Relaxed structures: W2Fe3Si

The amount of Hf in W2Fe3Si was varied, by putting it in place of one W atom in cells of 36 and 12 atoms. In each cell the atoms and the lattice relaxed.

Hf substituting for W in W2Fe3Si (P63/mmc), 8.33% Hf, spin-polarized, relaxed in PBEsol:
{"group": "P31m", "cell": {"a": 8.165, "c": 7.587}, "sites": [["Fe", "3c", 0, 0.4958, 0.7502], ["Fe", "3c", 0, 0.8361, 0.2506], ["Fe", "6d", 0.1629, 0.335, 0.749], ["Fe", "6d", 0.1719, 0.6677, 0.2506], ["Hf", "1a", 0, 0, 0.9346], ["Si", "3c", 0, 0.6644, 0], ["Si", "3c", 0, 0.6656, 0.5001], ["W", "1a", 0, 0, 0.552], ["W", "2b", "1/3", "2/3", 0.5651], ["W", "2b", "1/3", "2/3", 0.9337], ["W", "3c", 0, 0.3335, 0.4358], ["W", "3c", 0, 0.3399, 0.0696]]}

Hf substituting for W in W2Fe3Si (P63/mmc), 25% Hf, spin-polarized, relaxed in PBEsol:
12
Lattice="4.7408 0 0 -2.3704 4.1056 0 0 0 7.6543" pbc="T T T"
Si 0 0 0.002
Hf 0 2.737 0.524
Fe 1.217 0.702 1.931
Fe 3.524 0.702 1.931
Fe 2.37 2.701 1.931
W 0 2.737 3.45
Si 0 0 3.829
W 2.37 1.369 4.275
Fe 0 1.395 5.732
Fe -1.162 3.408 5.732
Fe 1.162 3.408 5.732
W 2.37 1.369 7.031
